Relaxed structures from a DFT study of these cases:
- Mo(CO)6 adsorbed on a full inhibitor layer of butanal (bound by butanal → C4H7O* + ½ H2; 4.0 per nm²) on bare W(110)
- the reaction Mo(CO)6 → Mo(CO)5* + CO* at a full inhibitor layer of butanal (bound by butanal → C4H7O* + ½ H2; 4.0 per nm²) on bare W(110)
- the reaction [C4H7O]* + Mo(CO)6 → [C4H7O]Mo(CO)5* + CO at a full inhibitor layer of butanal (bound by butanal → C4H7O* + ½ H2; 4.0 per nm²) on bare W(110)
- Mo(CO)6 adsorbed on a full inhibitor layer of butanal (bound by butanal → C4H7O* + ½ H2; 4.0 per nm²), less one molecule per cell, on bare W(110)
- the reaction Mo(CO)6 → Mo(CO)5* + CO* at a full inhibitor layer of butanal (bound by butanal → C4H7O* + ½ H2; 4.0 per nm²), less one molecule per cell, on bare W(110)

They can include metastable forms and reference structures, such as a clean host or a free molecule. Learned potentials proposed many of the starting structures, and made any amorphous part.

A slab (C29H42MoO11W84), relaxed in r2SCAN+rVV10 with the first 42 atoms held:
167
Lattice="12.9382 0 0 -5.9863 11.47 0 0 0 30" pbc="T T F"
W 3.862 0.273 6
W 11.586 0.819 6
W 6.373 1.365 6
W 1.159 1.912 6
W 8.883 2.458 6
W 3.669 3.004 6
W -1.545 3.55 6
W 6.179 4.096 6
W 0.965 4.643 6
W 8.69 5.189 6
W 3.476 5.735 6
W -1.738 6.281 6
W 5.986 6.827 6
W 0.772 7.374 6
W 8.497 7.92 6
W 3.283 8.466 6
W -1.931 9.012 6
W 5.793 9.558 6
W 0.579 10.104 6
W -4.635 10.651 6
W 3.09 11.197 6
W 0 0 8.235
W 7.724 0.546 8.235
W 2.51 1.092 8.235
W 10.235 1.639 8.235
W 5.021 2.185 8.235
W -0.193 2.731 8.235
W 7.531 3.277 8.235
W 2.317 3.823 8.235
W 10.042 4.37 8.235
W 4.828 4.916 8.235
W -0.386 5.462 8.235
W 7.338 6.008 8.235
W 2.124 6.554 8.235
W -3.09 7.101 8.235
W 4.635 7.647 8.235
W -0.579 8.193 8.235
W 7.145 8.739 8.235
W 1.931 9.285 8.235
W -3.283 9.832 8.235
W 4.441 10.378 8.235
W -0.772 10.924 8.235
W 6.375 1.357 10.402
W 8.696 5.179 10.427
W 0.767 7.378 10.45
W -1.933 9.002 10.409
W 3.087 11.207 10.447
W 3.862 0.259 10.483
W 11.581 0.829 10.468
W 1.163 1.898 10.489
W 8.878 2.469 10.486
W 3.654 3 10.503
W -1.553 3.562 10.464
W 6.187 4.091 10.49
W 0.959 4.649 10.47
W 3.483 5.719 10.478
W -1.747 6.286 10.481
W 5.977 6.825 10.504
W 8.499 7.904 10.491
W 3.278 8.472 10.463
W 5.803 9.545 10.481
W 0.57 10.111 10.47
W -4.648 10.646 10.507
W 1.921 9.283 12.545
W 12.889 0.001 12.643
W 10.239 1.635 12.575
W 5.018 2.145 12.606
W 7.547 3.264 12.581
W 2.28 3.828 12.639
W -0.393 5.45 12.568
W -3.088 7.074 12.579
W 4.581 7.651 12.624
W -3.306 9.789 12.639
W -0.769 10.902 12.563
W -0.213 2.766 12.749
W 7.316 5.978 12.659
W 4.432 10.42 12.74
W 7.7 0.54 12.761
W 2.505 1.058 12.818
W 10.022 4.36 12.832
W 4.813 4.912 12.803
W 2.112 6.591 12.75
W -0.609 8.187 12.767
W 7.139 8.716 12.83
O 5.777 8.125 14.349
O 1.155 0.428 14.36
O 3.559 4.211 14.356
C 1.138 8.085 14.438
C 9.442 0.399 14.461
C -1.062 4.228 14.506
C 4.048 1.815 14.605
C 4.486 3.203 14.595
C 6.213 5.743 14.598
C 6.7 7.125 14.621
C -4.274 9.529 14.643
C -3.862 10.933 14.605
O 8.079 0.545 14.687
H 9.99 1.362 14.705
H -0.56 5.221 14.707
H 5.101 5.83 14.722
O -0.222 8.223 14.694
H 1.67 9.063 14.651
H 2.958 1.815 14.826
O 10.506 4.314 14.834
C 1.875 6.91 14.927
H 7.572 9.533 14.867
C 4.16 10.662 14.921
C -0.293 3.066 14.957
H 1.769 3.562 15.067
H 3.425 9.922 15.243
H 1.166 6.174 15.305
H -1.172 11.356 15.27
H -0.967 2.307 15.354
H 5.192 3.47 15.362
H 6.954 3.852 15.382
H 7.359 7.389 15.446
H -3.18 11.238 15.391
H 5.91 1.221 15.487
H -3.575 7.657 15.514
H -2.412 8.95 15.537
C 4.855 0.946 15.572
H 3.711 7.855 15.551
C 1.009 3.188 15.746
C 6.832 4.897 15.694
C -3.476 8.74 15.683
H 11.817 0.226 15.815
H 7.858 5.248 15.828
C 2.984 7.136 15.939
H 5.917 9.95 15.912
H 1.305 2.165 15.993
C 5.23 10.797 15.988
H 3.522 6.192 16.064
H 0.827 5.077 16.824
H 5.021 4.657 16.882
C 4.412 1.103 17.026
C 1.172 4.061 16.993
C 6.048 5.011 17.001
C -3.887 9.118 17.105
H 3.354 0.861 17.162
C 8.658 2.824 17.199
H 2.243 4.129 17.211
H 1.934 8.56 17.207
O 7.778 2.093 17.278
Mo 10.181 4.183 17.279
H 5.992 6.053 17.321
C 2.463 7.607 17.296
H 8.013 8.849 17.31
H -3.791 10.196 17.256
H 4.557 2.133 17.36
C 4.613 10.799 17.384
H 9.904 0.161 17.511
C -1.444 5.751 17.466
H 4.051 9.877 17.544
C 11.472 2.635 17.602
H 4.997 0.457 17.682
O -0.872 6.724 17.659
H 1.765 6.887 17.725
H 6.505 4.438 17.808
C 8.92 5.686 17.758
H -3.259 8.623 17.845
H 0.686 3.682 17.886
H 3.283 7.741 18.005
O -0.806 1.813 18.06
H 5.375 10.873 18.161
O 8.294 6.473 18.319
C 10.11 4.029 19.212
O 10.076 3.936 20.36

A slab (C26H35MoO11W84), relaxed in r2SCAN+rVV10 with the first 42 atoms held:
157
Lattice="12.9382 0 0 -5.9863 11.47 0 0 0 27.5" pbc="T T F"
W 3.862 0.273 6
W 11.586 0.819 6
W 6.373 1.365 6
W 1.159 1.912 6
W 8.883 2.458 6
W 3.669 3.004 6
W -1.545 3.55 6
W 6.179 4.096 6
W 0.965 4.643 6
W 8.69 5.189 6
W 3.476 5.735 6
W -1.738 6.281 6
W 5.986 6.827 6
W 0.772 7.374 6
W 8.497 7.92 6
W 3.283 8.466 6
W -1.931 9.012 6
W 5.793 9.558 6
W 0.579 10.104 6
W -4.635 10.651 6
W 3.09 11.197 6
W 0 0 8.235
W 7.724 0.546 8.235
W 2.51 1.092 8.235
W 10.235 1.639 8.235
W 5.021 2.185 8.235
W -0.193 2.731 8.235
W 7.531 3.277 8.235
W 2.317 3.823 8.235
W 10.042 4.37 8.235
W 4.828 4.916 8.235
W -0.386 5.462 8.235
W 7.338 6.008 8.235
W 2.124 6.554 8.235
W -3.09 7.101 8.235
W 4.635 7.647 8.235
W -0.579 8.193 8.235
W 7.145 8.739 8.235
W 1.931 9.285 8.235
W -3.283 9.832 8.235
W 4.441 10.378 8.235
W -0.772 10.924 8.235
W 6.371 1.345 10.42
W 8.704 5.191 10.428
W 3.085 11.203 10.448
W 3.864 0.274 10.474
W 11.607 0.824 10.484
W 1.173 1.906 10.469
W 8.879 2.464 10.476
W 3.662 3.016 10.497
W -1.541 3.556 10.453
W 6.187 4.084 10.484
W 0.959 4.644 10.473
W 3.483 5.723 10.486
W -1.75 6.289 10.484
W 5.965 6.813 10.499
W 0.761 7.379 10.452
W 8.487 7.904 10.478
W 3.275 8.467 10.469
W -1.954 9.011 10.45
W 5.798 9.54 10.478
W 0.57 10.107 10.476
W -4.648 10.651 10.488
W 10.254 1.641 12.558
W 5.022 2.165 12.638
W 7.541 3.259 12.576
W 2.283 3.827 12.642
W -0.386 5.438 12.563
W 7.309 5.965 12.617
W 1.937 9.279 12.566
W -3.315 9.832 12.591
W -0.775 10.899 12.605
W 2.537 1.081 12.7
W 2.115 6.589 12.748
W -3.084 7.128 12.66
W 4.591 7.652 12.665
W 7.084 8.75 12.714
W 4.409 10.401 12.719
W -5.978 11.466 12.65
W 7.714 0.53 12.767
W -0.178 2.715 12.804
W 10.028 4.352 12.761
W 4.815 4.888 12.823
W -0.597 8.169 12.766
C 9.517 0.426 14.439
O 3.471 4.219 14.377
O 5.928 8.067 14.353
C -1.171 4.263 14.455
C 1.161 8.057 14.458
H 10.026 1.428 14.632
C 3.98 1.805 14.609
C 4.376 3.207 14.643
C 6.845 7.052 14.608
H -0.244 10.865 14.632
O 8.159 0.523 14.7
H 2.855 1.694 14.73
O 10.406 4.406 14.696
H -0.628 5.237 14.67
C 6.364 5.674 14.653
O -0.204 8.157 14.701
H 1.681 9.041 14.683
H 5.274 5.695 14.885
C 1.911 6.885 14.938
O -2.983 7.246 14.912
C 4.319 10.749 14.909
C -0.469 3.077 14.973
H 12.211 0.282 15.12
H 7.136 3.706 15.155
H -1.942 10.459 15.18
H 7.583 7.353 15.346
H -1.198 2.39 15.405
H 5.067 3.486 15.431
H 1.221 6.152 15.362
H 3.779 7.84 15.45
H 3.692 10.02 15.426
C -1.031 11.008 15.422
H 1.414 3.982 15.524
H 8.217 5.021 15.515
C 7.162 4.735 15.558
C 4.738 1.008 15.678
H 6.176 10.105 15.733
C 5.597 11.029 15.679
H 5.725 1.47 15.789
C 3.066 7.135 15.891
C 0.662 3.318 15.959
H 3.608 6.193 16.022
C -3.151 7.597 16
H 1.17 2.364 16.142
H -0.548 10.509 16.266
H 4.221 1.141 16.637
O -3.958 11.251 16.938
C 6.698 4.711 17.014
C 11.332 0.102 17.086
H 10.74 1.021 17.056
H 5.64 4.451 17.104
H -0.319 4.872 17.121
H 2.112 8.624 17.153
C 0.163 3.902 17.281
C 2.613 7.658 17.251
C -3.73 10.181 17.27
H 6.826 5.688 17.479
H 12.269 0.323 17.604
H 7.276 3.986 17.59
H -0.574 3.244 17.749
H 1.905 6.969 17.72
H 4.791 10.841 17.68
O 6.279 8.213 17.796
C 7.421 8.162 17.807
H 3.462 7.787 17.926
Mo -3.465 8.247 17.908
H 0.984 4.05 17.986
C -1.442 8.529 18.137
O -0.334 8.729 18.319
C 9.63 6.284 18.524
O 9.713 5.193 18.846
C -3.673 8.862 19.86
O -3.76 9.196 20.948

A slab (C26H35MoO11W84), relaxed in r2SCAN+rVV10 with the first 42 atoms held:
157
Lattice="12.9382 0 0 -5.9863 11.47 0 0 0 27.5" pbc="T T F"
W 3.862 0.273 6
W 11.586 0.819 6
W 6.373 1.365 6
W 1.159 1.912 6
W 8.883 2.458 6
W 3.669 3.004 6
W -1.545 3.55 6
W 6.179 4.096 6
W 0.965 4.643 6
W 8.69 5.189 6
W 3.476 5.735 6
W -1.738 6.281 6
W 5.986 6.827 6
W 0.772 7.374 6
W 8.497 7.92 6
W 3.283 8.466 6
W -1.931 9.012 6
W 5.793 9.558 6
W 0.579 10.104 6
W -4.635 10.651 6
W 3.09 11.197 6
W 0 0 8.235
W 7.724 0.546 8.235
W 2.51 1.092 8.235
W 10.235 1.639 8.235
W 5.021 2.185 8.235
W -0.193 2.731 8.235
W 7.531 3.277 8.235
W 2.317 3.823 8.235
W 10.042 4.37 8.235
W 4.828 4.916 8.235
W -0.386 5.462 8.235
W 7.338 6.008 8.235
W 2.124 6.554 8.235
W -3.09 7.101 8.235
W 4.635 7.647 8.235
W -0.579 8.193 8.235
W 7.145 8.739 8.235
W 1.931 9.285 8.235
W -3.283 9.832 8.235
W 4.441 10.378 8.235
W -0.772 10.924 8.235
W 6.371 1.345 10.42
W 8.705 5.191 10.428
W 3.084 11.203 10.446
W 3.864 0.274 10.474
W 11.607 0.823 10.484
W 1.172 1.906 10.469
W 8.879 2.464 10.476
W 3.663 3.015 10.497
W -1.542 3.556 10.452
W 6.187 4.083 10.485
W 0.959 4.644 10.473
W 3.483 5.723 10.486
W -1.75 6.289 10.484
W 5.965 6.812 10.499
W 0.761 7.379 10.451
W 8.487 7.903 10.479
W 3.275 8.466 10.469
W -1.954 9.011 10.45
W 5.798 9.54 10.478
W 0.57 10.106 10.475
W -4.648 10.65 10.489
W 10.255 1.64 12.557
W 5.022 2.163 12.638
W 7.541 3.258 12.576
W 2.283 3.826 12.641
W -0.385 5.437 12.563
W 7.309 5.964 12.618
W 1.937 9.278 12.567
W -3.315 9.832 12.591
W -0.774 10.899 12.604
W 2.537 1.081 12.699
W 2.115 6.588 12.748
W -3.084 7.128 12.661
W 4.592 7.651 12.665
W 7.084 8.749 12.713
W 4.408 10.4 12.718
W -5.979 11.466 12.652
W 7.715 0.529 12.767
W -0.178 2.715 12.804
W 10.029 4.352 12.761
W 4.815 4.887 12.825
W -0.597 8.168 12.766
C 9.52 0.424 14.438
O 3.47 4.219 14.377
O 5.929 8.066 14.354
C -1.171 4.262 14.454
C 1.161 8.055 14.458
H 10.028 1.427 14.629
C 3.982 1.805 14.609
C 4.377 3.208 14.641
C 6.846 7.051 14.607
H -0.255 10.852 14.638
O 8.163 0.52 14.701
H 2.858 1.693 14.733
O 10.406 4.408 14.696
H -0.626 5.236 14.669
C 6.364 5.672 14.654
O -0.204 8.154 14.701
H 1.682 9.039 14.683
H 5.274 5.695 14.883
C 1.912 6.883 14.938
O -2.981 7.25 14.915
C 4.325 10.749 14.908
C -0.469 3.075 14.972
H 12.217 0.285 15.103
H 7.14 3.706 15.161
H -1.954 10.466 15.189
H 7.585 7.352 15.344
H -1.201 2.389 15.403
H 5.068 3.487 15.429
H 1.222 6.148 15.361
H 3.702 10.019 15.429
C -1.038 11.008 15.429
H 1.412 3.98 15.525
H 8.215 5.025 15.526
H 3.776 7.842 15.451
C 7.16 4.735 15.563
C 4.742 1.01 15.677
H 6.187 10.109 15.723
C 5.608 11.033 15.669
H 5.733 1.467 15.777
C 3.067 7.132 15.89
C 0.66 3.315 15.959
H 3.612 6.192 16.017
C -3.132 7.598 16.007
H 1.17 2.362 16.141
H -0.559 10.51 16.276
H 4.233 1.153 16.639
H 10.75 1.023 17.047
C 6.686 4.711 17.016
O -3.912 11.249 17.021
C 11.352 0.111 17.075
H 5.63 4.441 17.1
H -0.324 4.866 17.123
H 2.105 8.61 17.16
C 0.16 3.897 17.281
C 2.612 7.646 17.253
C -3.691 10.171 17.33
H 6.801 5.691 17.479
H 12.293 0.344 17.58
H 7.267 3.994 17.598
H -0.576 3.237 17.749
H 1.908 6.952 17.719
H 4.826 10.848 17.679
O 6.311 8.213 17.778
C 7.452 8.154 17.804
H 3.461 7.778 17.928
Mo -3.436 8.223 17.926
H 0.981 4.046 17.987
C -1.411 8.499 18.161
O -0.304 8.703 18.343
C 9.636 6.246 18.501
O 9.704 5.148 18.799
C -3.66 8.791 19.891
O -3.767 9.1 20.985

A slab (C26H35MoO11W84), relaxed in r2SCAN+rVV10 with the first 42 atoms held:
157
Lattice="12.9382 0 0 -5.9863 11.47 0 0 0 27.5" pbc="T T F"
W 3.862 0.273 6
W 11.586 0.819 6
W 6.373 1.365 6
W 1.159 1.912 6
W 8.883 2.458 6
W 3.669 3.004 6
W -1.545 3.55 6
W 6.179 4.096 6
W 0.965 4.643 6
W 8.69 5.189 6
W 3.476 5.735 6
W -1.738 6.281 6
W 5.986 6.827 6
W 0.772 7.374 6
W 8.497 7.92 6
W 3.283 8.466 6
W -1.931 9.012 6
W 5.793 9.558 6
W 0.579 10.104 6
W -4.635 10.651 6
W 3.09 11.197 6
W 0 0 8.235
W 7.724 0.546 8.235
W 2.51 1.092 8.235
W 10.235 1.639 8.235
W 5.021 2.185 8.235
W -0.193 2.731 8.235
W 7.531 3.277 8.235
W 2.317 3.823 8.235
W 10.042 4.37 8.235
W 4.828 4.916 8.235
W -0.386 5.462 8.235
W 7.338 6.008 8.235
W 2.124 6.554 8.235
W -3.09 7.101 8.235
W 4.635 7.647 8.235
W -0.579 8.193 8.235
W 7.145 8.739 8.235
W 1.931 9.285 8.235
W -3.283 9.832 8.235
W 4.441 10.378 8.235
W -0.772 10.924 8.235
W 6.371 1.352 10.412
W 8.702 5.215 10.424
W -1.924 8.993 10.438
W 3.849 0.261 10.478
W 11.565 0.845 10.476
W 1.165 1.893 10.462
W 8.873 2.447 10.484
W 3.656 2.996 10.491
W -1.554 3.571 10.471
W 6.186 4.085 10.484
W 0.953 4.655 10.495
W 3.496 5.714 10.467
W -1.715 6.286 10.482
W 5.976 6.825 10.503
W 0.765 7.368 10.469
W 8.482 7.938 10.476
W 3.28 8.483 10.477
W 5.797 9.549 10.486
W 0.592 10.12 10.477
W -4.667 10.656 10.477
W 3.094 11.216 10.452
W 10.224 1.661 12.649
W 4.991 2.102 12.63
W 7.5 3.241 12.551
W 2.288 3.784 12.626
W 10.007 4.403 12.615
W 7.285 5.969 12.65
W 4.605 7.622 12.629
W 1.963 9.251 12.563
W -0.688 10.943 12.618
W 6.897 11.431 12.633
W -0.123 2.781 12.716
W -0.393 5.442 12.704
W 2.186 6.595 12.705
W -3.12 7.051 12.702
W -0.583 8.187 12.696
W -3.207 9.789 12.654
W 4.426 10.458 12.742
W 7.74 0.56 12.799
W 2.491 1.094 12.773
W 4.811 4.87 12.806
W 7.109 8.72 12.889
C -1.835 9.505 14.141
C -4.78 10.231 14.066
O 1.141 0.146 14.3
O 10.392 3.22 14.259
O 3.488 4.182 14.347
O -0.22 6.908 14.343
O 5.72 8.026 14.389
O -0.545 9.69 14.361
C -1.209 3.661 14.52
C 9.386 0.275 14.565
C 3.945 1.802 14.624
C 4.411 3.179 14.605
C 6.263 5.629 14.605
C -3.012 6.286 14.559
C 6.651 7.037 14.628
C 1.06 7.389 14.632
O 7.996 0.392 14.716
H 2.827 1.843 14.749
H 5.15 5.637 14.746
C -0.327 2.582 14.92
C 4.046 10.468 14.92
H 9.888 1.162 14.978
C 2.05 6.438 14.981
H -1.179 4.578 15.111
H 1.061 8.367 15.119
H 12.058 1.675 15.159
H 1.639 5.452 15.176
H 3.273 9.753 15.224
H 7.006 3.718 15.337
H 5.104 3.456 15.386
H 7.357 7.321 15.399
Mo -3.521 9.011 15.417
H 5.648 0.818 15.508
O -2.863 5.801 15.62
H -1.843 11.408 15.638
C 4.578 0.934 15.708
H 1.36 3.695 15.692
C 6.967 4.771 15.658
H 8.007 5.083 15.721
H 3.561 7.801 15.695
H 5.895 11.284 15.679
H 1.371 1.978 16.036
C 0.722 2.854 15.973
H 3.889 6.114 16.01
C 3.092 6.859 15.989
H 5.662 9.597 16.028
C 5.138 10.552 15.978
C -1.917 8.876 16.569
C -4.042 10.465 16.589
C 8.609 7.946 16.91
C 6.334 4.895 17.044
C 4.373 1.47 17.124
H 5.296 4.555 17.059
O -0.966 8.902 17.216
H 10.066 0.417 17.335
H 3.328 1.727 17.309
H 4.981 2.355 17.316
C 0.101 3.097 17.348
H -0.534 3.986 17.347
O -4.39 11.302 17.307
H 6.339 5.935 17.372
C 2.497 6.977 17.392
H 1.722 7.746 17.433
C 4.583 10.916 17.353
H -0.512 2.244 17.648
H 2.041 6.033 17.701
H 3.851 10.175 17.686
H 6.892 4.313 17.779
H 4.661 0.712 17.856
O 8.269 7.392 17.862
H 0.876 3.234 18.106
H 3.269 7.233 18.122
H 5.382 10.963 18.096
